Relaxed surfaces of MgAl18Hf3Zn2 (Pmmm)

Miller indices refer to the conventional cell with roughly a = 4.0 Å, b = 4.0 Å, c = 24.3 Å. A slab's termination, or an adsorbate's site, needn't be the most stable one. Unless it was free, the lattice is the bulk crystal's, which may come from another functional.

A (001) slab (18 Al, 3 Hf, 1 Mg and 2 Zn atoms), relaxed in r2SCAN with the first 12 atoms held:
24
Lattice="4.0011 0 0 0 4.0448 0 0 0 37.3489" pbc="T T F"
Mg 0 0 5.92
Al 2.001 2.022 6.322
Al 2.001 0 8.251
Al 0 2.022 8.257
Al 0 0 10.3
Al 2.001 2.022 10.328
Al 2.001 0 12.313
Al 0 2.022 12.321
Hf 0 0 14.421
Al 2.001 2.022 14.39
Al 2.001 0 16.437
Zn 0 2.022 16.438
Hf 0 0 18.464
Al 2.001 2.022 18.455
Al 2.001 0 20.476
Zn 0 2.022 20.474
Hf 0 0 22.493
Al 2.001 2.022 22.527
Al 2.001 0 24.61
Al 0 2.022 24.602
Al 2.001 2.022 26.625
Al 0 0 26.673
Al 2.001 0 28.675
Al 0 2.022 28.671

A (001) slab (18 Al, 3 Hf, 1 Mg and 2 Zn atoms), relaxed in r2SCAN with the first 12 atoms held:
24
Lattice="4.0011 0 0 0 4.0448 0 0 0 37.3489" pbc="T T F"
Al 2.001 0 6.181
Al 0 2.022 6.185
Al 0 0 8.183
Al 2.001 2.022 8.232
Al 2.001 0 10.247
Al 0 2.022 10.255
Al 2.001 2.022 12.324
Hf 0 0 12.356
Al 2.001 0 14.372
Zn 0 2.022 14.372
Hf 0 0 16.392
Al 2.001 2.022 16.392
Al 2.001 0 18.416
Zn 0 2.022 18.411
Hf 0 0 20.424
Al 2.001 2.022 20.472
Al 0 2.022 22.549
Al 2.001 0 22.555
Al 2.001 2.022 24.571
Al 0 0 24.652
Al 2.001 0 26.67
Al 0 2.022 26.663
Al 2.001 2.022 28.596
Mg 0 0 28.992

A (001) slab with H added as an adsorbate (72 Al, 1 H, 12 Hf, 4 Mg and 8 Zn atoms), relaxed in r2SCAN with the first 48 atoms held:
97
Lattice="0 8.0897 0 -8.0022 -4.0448 0 0 0 37.3489" pbc="T T F"
Mg -4.001 0 5.92
Mg 0 0 5.92
Mg -4.001 4.045 5.92
Mg 0 4.045 5.92
Al -6.002 -2.022 6.322
Al -6.002 2.022 6.322
Al -2.001 2.022 6.322
Al -2.001 6.067 6.322
Al -4.001 -2.022 8.257
Al -6.002 0 8.251
Al -2.001 0 8.251
Al -4.001 2.022 8.257
Al 0 2.022 8.257
Al -6.002 4.045 8.251
Al -2.001 4.045 8.251
Al 0 6.067 8.257
Al -6.002 -2.022 10.328
Al -4.001 0 10.3
Al 0 0 10.3
Al -6.002 2.022 10.328
Al -2.001 2.022 10.328
Al -4.001 4.045 10.3
Al 0 4.045 10.3
Al -2.001 6.067 10.328
Al -4.001 -2.022 12.321
Al -6.002 0 12.313
Al -2.001 0 12.313
Al -4.001 2.022 12.321
Al 0 2.022 12.321
Al -6.002 4.045 12.313
Al -2.001 4.045 12.313
Al 0 6.067 12.321
Al -6.002 -2.022 14.39
Hf -4.001 0 14.421
Hf 0 0 14.421
Al -6.002 2.022 14.39
Al -2.001 2.022 14.39
Hf -4.001 4.045 14.421
Hf 0 4.045 14.421
Al -2.001 6.067 14.39
Zn -4.001 -2.022 16.438
Al -6.002 0 16.437
Al -2.001 0 16.437
Zn -4.001 2.022 16.438
Zn 0 2.022 16.438
Al -6.002 4.045 16.437
Al -2.001 4.045 16.437
Zn 0 6.067 16.438
Al -6.002 -2.023 18.458
Hf -4.001 0 18.466
Hf 0 0 18.466
Al -6.001 2.023 18.458
Al -2 2.022 18.46
Hf -4.001 4.045 18.469
Hf 0 4.046 18.465
Al -2.001 6.068 18.458
Zn -8.001 -2.024 20.477
Zn -4 -2.021 20.486
Al -5.999 -0.001 20.483
Al -2 -0.001 20.488
Zn -4.001 2.018 20.484
Al -6.002 4.045 20.486
Al -2.002 4.044 20.485
Zn -0.001 6.07 20.482
Hf -7.995 -4.041 22.507
Al -5.998 -2.023 22.531
Hf -7.998 -0.004 22.488
Hf -3.998 -0.006 22.515
Al -6.003 2.019 22.532
Al -2.001 2.024 22.533
Hf -4.006 4.041 22.506
Al -1.996 6.064 22.533
Al -4.005 -2.02 24.632
Al -6.019 0.018 24.614
Al -1.99 0.016 24.617
Al -4.016 2.037 24.613
Al -0.008 2.047 24.612
Al -6.015 4.057 24.629
Al -2.015 4.052 24.603
Al -0.021 6.066 24.599
Al -6.051 2.069 26.605
Al -2.057 2.084 26.615
Al -0.071 4.125 26.649
Al -2.034 6.121 26.613
Al -6.049 -1.977 26.655
Al -4.041 0.047 26.655
Al -0.056 0.054 26.669
Al -4.062 4.125 26.691
Al -6.092 0.142 28.624
Al -4.046 2.093 28.633
Al -0.167 2.113 28.628
Al -4.067 -1.961 28.692
Al -2.092 0.024 28.668
Al -6.048 4.101 28.682
Al -2.062 4.166 28.656
Al -0.039 6.176 28.666
H -5.231 5.276 29.739

A (001) slab with H added as an adsorbate (72 Al, 1 H, 12 Hf, 4 Mg and 8 Zn atoms), relaxed in r2SCAN with the first 48 atoms held:
97
Lattice="0 8.0897 0 -8.0022 -4.0448 0 0 0 37.3489" pbc="T T F"
Al -4.001 -2.022 6.185
Al -6.002 0 6.181
Al -2.001 0 6.181
Al -4.001 2.022 6.185
Al 0 2.022 6.185
Al -6.002 4.045 6.181
Al -2.001 4.045 6.181
Al 0 6.067 6.185
Al -6.002 -2.022 8.232
Al -4.001 0 8.183
Al 0 0 8.183
Al -6.002 2.022 8.232
Al -2.001 2.022 8.232
Al -4.001 4.045 8.183
Al 0 4.045 8.183
Al -2.001 6.067 8.232
Al -6.002 0 10.247
Al -2.001 0 10.247
Al -6.002 4.045 10.247
Al -2.001 4.045 10.247
Al -4.001 -2.022 10.255
Al -4.001 2.022 10.255
Al 0 2.022 10.255
Al 0 6.067 10.255
Al -6.002 -2.022 12.324
Al -6.002 2.022 12.324
Al -2.001 2.022 12.324
Al -2.001 6.067 12.324
Hf -4.001 0 12.356
Hf 0 0 12.356
Hf -4.001 4.045 12.356
Hf 0 4.045 12.356
Zn -4.001 -2.022 14.372
Al -6.002 0 14.372
Al -2.001 0 14.372
Zn -4.001 2.022 14.372
Zn 0 2.022 14.372
Al -6.002 4.045 14.372
Al -2.001 4.045 14.372
Zn 0 6.067 14.372
Al -6.002 -2.022 16.392
Hf -4.001 0 16.392
Hf 0 0 16.392
Al -6.002 2.022 16.392
Al -2.001 2.022 16.392
Hf -4.001 4.045 16.392
Hf 0 4.045 16.392
Al -2.001 6.067 16.392
Zn -4.002 -2.022 18.415
Al -6.002 0.001 18.419
Al -2 0.001 18.42
Zn -8.001 2.022 18.418
Zn -4 2.022 18.42
Zn 0 2.023 18.418
Al -6.002 4.046 18.419
Al -2 4.043 18.42
Hf -8 0.001 20.433
Hf -4.002 -0.003 20.432
Hf -7.999 4.044 20.435
Hf -4.003 4.048 20.434
Al -6.002 -2.022 20.483
Al -6 2.023 20.475
Al -2 2.022 20.481
Al -1.999 6.067 20.477
Al -7.991 2.029 22.548
Al -3.993 2.029 22.548
Al -7.996 -2.016 22.551
Al -3.995 -2.017 22.551
Al -5.995 0.006 22.56
Al -1.992 0.008 22.556
Al -5.995 4.055 22.56
Al -1.995 4.05 22.557
Al -7.983 -4.012 24.624
Al -5.976 -2.008 24.58
Al -7.981 0.027 24.625
Al -3.961 0.044 24.623
Al -5.982 2.043 24.564
Al -1.976 2.052 24.559
Al -3.969 4.056 24.629
Al -1.978 6.095 24.563
Al -7.979 -1.988 26.64
Al -5.97 0.099 26.635
Al -3.933 2.047 26.646
Al -5.96 4.064 26.644
Al -1.962 4.083 26.638
Al -3.927 6.101 26.637
Al -1.96 0.04 26.65
Al -7.975 2.071 26.652
Al -5.963 -1.97 28.474
Al -1.922 2.049 28.564
Al -5.949 2.051 28.566
Al -1.993 6.139 28.58
Mg -3.951 0.071 28.949
Mg -3.897 4.034 28.918
Mg -0.01 4.151 28.922
Mg -7.931 -4.004 28.981
H -6.575 -2.748 29.831

A (001) slab with H added as an adsorbate (72 Al, 1 H, 12 Hf, 4 Mg and 8 Zn atoms), relaxed in r2SCAN with the first 48 atoms held:
97
Lattice="0 8.0897 0 -8.0022 -4.0448 0 0 0 37.3489" pbc="T T F"
Al -4.001 -2.022 6.185
Al -6.002 0 6.181
Al -2.001 0 6.181
Al -4.001 2.022 6.185
Al 0 2.022 6.185
Al -6.002 4.045 6.181
Al -2.001 4.045 6.181
Al 0 6.067 6.185
Al -6.002 -2.022 8.232
Al -4.001 0 8.183
Al 0 0 8.183
Al -6.002 2.022 8.232
Al -2.001 2.022 8.232
Al -4.001 4.045 8.183
Al 0 4.045 8.183
Al -2.001 6.067 8.232
Al -6.002 0 10.247
Al -2.001 0 10.247
Al -6.002 4.045 10.247
Al -2.001 4.045 10.247
Al -4.001 -2.022 10.255
Al -4.001 2.022 10.255
Al 0 2.022 10.255
Al 0 6.067 10.255
Al -6.002 -2.022 12.324
Al -6.002 2.022 12.324
Al -2.001 2.022 12.324
Al -2.001 6.067 12.324
Hf -4.001 0 12.356
Hf 0 0 12.356
Hf -4.001 4.045 12.356
Hf 0 4.045 12.356
Zn -4.001 -2.022 14.372
Al -6.002 0 14.372
Al -2.001 0 14.372
Zn -4.001 2.022 14.372
Zn 0 2.022 14.372
Al -6.002 4.045 14.372
Al -2.001 4.045 14.372
Zn 0 6.067 14.372
Al -6.002 -2.022 16.392
Hf -4.001 0 16.392
Hf 0 0 16.392
Al -6.002 2.022 16.392
Al -2.001 2.022 16.392
Hf -4.001 4.045 16.392
Hf 0 4.045 16.392
Al -2.001 6.067 16.392
Zn -4.002 -2.022 18.418
Al -6.002 0.001 18.419
Al -2.001 -0.001 18.42
Zn -4 2.022 18.419
Zn 0.001 2.023 18.418
Al -6.002 4.047 18.419
Al -2.001 4.044 18.42
Zn -0.001 6.067 18.419
Hf -8.001 0.001 20.433
Hf -4.003 0.001 20.433
Hf -8.001 4.044 20.434
Hf -4.002 4.044 20.434
Al -6.002 -2.022 20.486
Al -6.002 2.023 20.474
Al -1.999 2.022 20.479
Al -2.002 6.067 20.479
Al -4 -2.016 22.55
Al -0.001 2.029 22.55
Al -6.002 0.005 22.558
Al -2 0.007 22.557
Al -4 2.031 22.551
Al -6.002 4.057 22.558
Al -2.001 4.051 22.557
Al -0.001 6.076 22.551
Al -6.002 -2.006 24.572
Al -3.985 0.032 24.624
Al -0.013 0.027 24.624
Al -6.002 2.048 24.561
Al -1.996 2.052 24.566
Al -3.988 4.072 24.624
Al -0.016 4.077 24.624
Al -2.005 6.097 24.566
Al -6.002 0.112 26.599
Al -3.968 2.058 26.646
Al -6.002 4.07 26.612
Al -0.033 6.103 26.646
Al -3.979 -1.994 26.651
Al -1.999 0.034 26.665
Al -0.022 2.051 26.651
Al -2.002 4.079 26.665
Al -6.002 -1.923 28.459
Al -6.002 2.026 28.531
Al -1.956 2.068 28.596
Al -2.046 6.113 28.596
Mg -3.975 0.094 28.946
Mg -0.026 4.139 28.946
Mg -7.953 4.065 28.952
Mg -4.05 4.065 28.952
H -6.002 -3.021 29.738

A (001) slab with H added as an adsorbate (72 Al, 1 H, 12 Hf, 4 Mg and 8 Zn atoms), relaxed in r2SCAN with the first 48 atoms held:
97
Lattice="0 8.0897 0 -8.0022 -4.0448 0 0 0 37.3489" pbc="T T F"
Al -4.001 -2.022 6.185
Al -6.002 0 6.181
Al -2.001 0 6.181
Al -4.001 2.022 6.185
Al 0 2.022 6.185
Al -6.002 4.045 6.181
Al -2.001 4.045 6.181
Al 0 6.067 6.185
Al -6.002 -2.022 8.232
Al -4.001 0 8.183
Al 0 0 8.183
Al -6.002 2.022 8.232
Al -2.001 2.022 8.232
Al -4.001 4.045 8.183
Al 0 4.045 8.183
Al -2.001 6.067 8.232
Al -6.002 0 10.247
Al -2.001 0 10.247
Al -6.002 4.045 10.247
Al -2.001 4.045 10.247
Al -4.001 -2.022 10.255
Al -4.001 2.022 10.255
Al 0 2.022 10.255
Al 0 6.067 10.255
Al -6.002 -2.022 12.324
Al -6.002 2.022 12.324
Al -2.001 2.022 12.324
Al -2.001 6.067 12.324
Hf -4.001 0 12.356
Hf 0 0 12.356
Hf -4.001 4.045 12.356
Hf 0 4.045 12.356
Zn -4.001 -2.022 14.372
Al -6.002 0 14.372
Al -2.001 0 14.372
Zn -4.001 2.022 14.372
Zn 0 2.022 14.372
Al -6.002 4.045 14.372
Al -2.001 4.045 14.372
Zn 0 6.067 14.372
Al -6.002 -2.022 16.392
Hf -4.001 0 16.392
Hf 0 0 16.392
Al -6.002 2.022 16.392
Al -2.001 2.022 16.392
Hf -4.001 4.045 16.392
Hf 0 4.045 16.392
Al -2.001 6.067 16.392
Zn -4.001 -2.022 18.415
Al -6.002 -0.001 18.419
Al -2.001 0 18.42
Zn -4.001 2.022 18.419
Zn 0 2.022 18.415
Al -6.002 4.046 18.419
Al -2.001 4.045 18.42
Zn 0 6.067 18.419
Hf -7.998 -4.043 20.433
Hf -7.998 -0.002 20.433
Hf -4.005 -0.002 20.433
Hf -4.005 4.047 20.433
Al -6.002 -2.022 20.483
Al -6.002 2.022 20.474
Al -2.004 2.022 20.481
Al -1.998 6.067 20.481
Al -8.001 2.022 22.545
Al -4.002 2.022 22.545
Al -8.001 -2.022 22.555
Al -4.002 -2.022 22.555
Al -6.002 0.002 22.563
Al -2.001 0 22.555
Al -6.002 4.043 22.563
Al -2.001 4.045 22.555
Al -6.002 -2.022 24.589
Al -3.995 0.006 24.626
Al -6.002 2.022 24.562
Al -2.008 2.022 24.558
Al -3.995 4.039 24.626
Al -0.006 4.051 24.626
Al -1.993 6.067 24.558
Al -0.006 8.084 24.626
Al -2.001 0 26.637
Al -3.983 2.022 26.649
Al -0.035 2.022 26.633
Al -2.001 4.045 26.637
Al -3.966 6.067 26.633
Al -0.018 6.067 26.649
Al -6.002 0.054 26.658
Al -6.002 3.991 26.658
Al -6.002 -2.022 28.393
Al -6.002 2.022 28.6
Al -1.932 2.022 28.574
Al -2.069 6.067 28.574
Mg -3.953 0.07 28.931
Mg -3.953 3.975 28.931
Mg -0.048 4.115 28.931
Mg -0.048 8.02 28.931
H -6.002 -2.022 30.02

A (001) slab with N added as an adsorbate (72 Al, 12 Hf, 4 Mg, 1 N and 8 Zn atoms), relaxed in r2SCAN with the first 48 atoms held:
97
Lattice="0 8.0897 0 -8.0022 -4.0448 0 0 0 37.3489" pbc="T T F"
Al -4.001 -2.022 6.185
Al -6.002 0 6.181
Al -2.001 0 6.181
Al -4.001 2.022 6.185
Al 0 2.022 6.185
Al -6.002 4.045 6.181
Al -2.001 4.045 6.181
Al 0 6.067 6.185
Al -6.002 -2.022 8.232
Al -4.001 0 8.183
Al 0 0 8.183
Al -6.002 2.022 8.232
Al -2.001 2.022 8.232
Al -4.001 4.045 8.183
Al 0 4.045 8.183
Al -2.001 6.067 8.232
Al -6.002 0 10.247
Al -2.001 0 10.247
Al -6.002 4.045 10.247
Al -2.001 4.045 10.247
Al -4.001 -2.022 10.255
Al -4.001 2.022 10.255
Al 0 2.022 10.255
Al 0 6.067 10.255
Al -6.002 -2.022 12.324
Al -6.002 2.022 12.324
Al -2.001 2.022 12.324
Al -2.001 6.067 12.324
Hf -4.001 0 12.356
Hf 0 0 12.356
Hf -4.001 4.045 12.356
Hf 0 4.045 12.356
Zn -4.001 -2.022 14.372
Al -6.002 0 14.372
Al -2.001 0 14.372
Zn -4.001 2.022 14.372
Zn 0 2.022 14.372
Al -6.002 4.045 14.372
Al -2.001 4.045 14.372
Zn 0 6.067 14.372
Al -6.002 -2.022 16.392
Hf -4.001 0 16.392
Hf 0 0 16.392
Al -6.002 2.022 16.392
Al -2.001 2.022 16.392
Hf -4.001 4.045 16.392
Hf 0 4.045 16.392
Al -2.001 6.067 16.392
Zn -8.001 -2.025 18.416
Zn -4.002 -2.021 18.416
Al -5.997 0 18.418
Al -2.001 0 18.42
Zn -8.001 2.024 18.416
Zn -4.002 2.02 18.416
Al -6.006 4.044 18.418
Al -2.001 4.044 18.415
Hf -7.993 -0.001 20.413
Hf -3.994 -0.001 20.439
Hf -0.007 -0.001 20.439
Hf -4.01 4.044 20.413
Al -6.002 -2.023 20.479
Al -6.002 2.022 20.479
Al -2.001 2.029 20.481
Al -2.001 6.059 20.481
Al -3.996 2.03 22.546
Al -0.006 2.03 22.546
Al -2.001 4.044 22.534
Al -3.996 6.058 22.545
Al -0.005 6.058 22.545
Al -5.997 -0.001 22.566
Al -2.001 -0.001 22.559
Al -6.006 4.044 22.566
Al -6.001 -2.023 24.569
Al -7.993 0 24.598
Al -4.012 0 24.648
Al -6.002 2.022 24.569
Al -2.001 2.032 24.559
Al -7.991 4.044 24.648
Al -4.01 4.045 24.598
Al -2.001 6.057 24.558
Al -7.969 -1.993 26.612
Al -2.001 0 26.649
Al -7.969 1.993 26.613
Al -4.035 2.052 26.612
Al -2.001 4.044 26.565
Al -4.034 6.037 26.613
Al -6.01 0 26.663
Al -5.993 4.045 26.663
Al -2.001 1.942 28.548
Al -6.001 -2.022 28.584
Al -6.002 2.023 28.584
Al -2.001 6.148 28.551
N -2.001 0 28.703
Mg -4.094 0.001 28.973
Mg -7.909 4.046 28.973
Mg -3.907 4.044 28.954
Mg -0.094 4.044 28.954

A (001) slab with N added as an adsorbate (72 Al, 12 Hf, 4 Mg, 1 N and 8 Zn atoms), relaxed in r2SCAN with the first 48 atoms held:
97
Lattice="0 8.0897 0 -8.0022 -4.0448 0 0 0 37.3489" pbc="T T F"
Mg -4.001 0 5.92
Mg 0 0 5.92
Mg -4.001 4.045 5.92
Mg 0 4.045 5.92
Al -6.002 -2.022 6.322
Al -6.002 2.022 6.322
Al -2.001 2.022 6.322
Al -2.001 6.067 6.322
Al -4.001 -2.022 8.257
Al -6.002 0 8.251
Al -2.001 0 8.251
Al -4.001 2.022 8.257
Al 0 2.022 8.257
Al -6.002 4.045 8.251
Al -2.001 4.045 8.251
Al 0 6.067 8.257
Al -6.002 -2.022 10.328
Al -4.001 0 10.3
Al 0 0 10.3
Al -6.002 2.022 10.328
Al -2.001 2.022 10.328
Al -4.001 4.045 10.3
Al 0 4.045 10.3
Al -2.001 6.067 10.328
Al -4.001 -2.022 12.321
Al -6.002 0 12.313
Al -2.001 0 12.313
Al -4.001 2.022 12.321
Al 0 2.022 12.321
Al -6.002 4.045 12.313
Al -2.001 4.045 12.313
Al 0 6.067 12.321
Al -6.002 -2.022 14.39
Hf -4.001 0 14.421
Hf 0 0 14.421
Al -6.002 2.022 14.39
Al -2.001 2.022 14.39
Hf -4.001 4.045 14.421
Hf 0 4.045 14.421
Al -2.001 6.067 14.39
Zn -4.001 -2.022 16.438
Al -6.002 0 16.437
Al -2.001 0 16.437
Zn -4.001 2.022 16.438
Zn 0 2.022 16.438
Al -6.002 4.045 16.437
Al -2.001 4.045 16.437
Zn 0 6.067 16.438
Al -6.002 -2.023 18.459
Hf -4.004 0 18.465
Hf 0 0 18.465
Al -6.002 2.023 18.459
Al -2 2.022 18.459
Hf -3.998 4.045 18.465
Hf 0 4.045 18.466
Al -2 6.068 18.459
Zn -4.001 -2.022 20.485
Al -6.001 0 20.481
Al -1.995 0 20.492
Zn -4.001 2.022 20.485
Zn 0 2.019 20.488
Al -6.007 4.045 20.492
Al -2.001 4.045 20.481
Zn 0 6.071 20.488
Al -6 -2.029 22.54
Hf -4.014 0 22.497
Hf 0 0 22.526
Al -6 2.029 22.54
Al -2.002 2.016 22.54
Hf -3.988 4.045 22.497
Hf 0 4.045 22.49
Al -2.002 6.073 22.54
Al -4.001 -2.022 24.618
Al -5.992 0 24.624
Al -2.028 0 24.625
Al -4.001 2.022 24.618
Al 0 2.031 24.617
Al -5.974 4.045 24.625
Al -2.011 4.045 24.624
Al 0 6.059 24.617
Al -5.988 -2.039 26.638
Al -5.988 2.039 26.638
Al -2.014 2.005 26.638
Al 0 4.045 26.619
Al -2.014 6.084 26.638
Al -4.058 0 26.724
Al 0 0 26.7
Al -3.944 4.045 26.724
Al -4.001 -2.022 28.734
Al -6.049 0 28.707
Al -2.007 0 28.722
Al -4.001 2.022 28.734
Al 0 2.004 28.673
Al -5.995 4.045 28.722
Al -1.953 4.045 28.707
Al 0 6.085 28.673
N 0 0 28.825
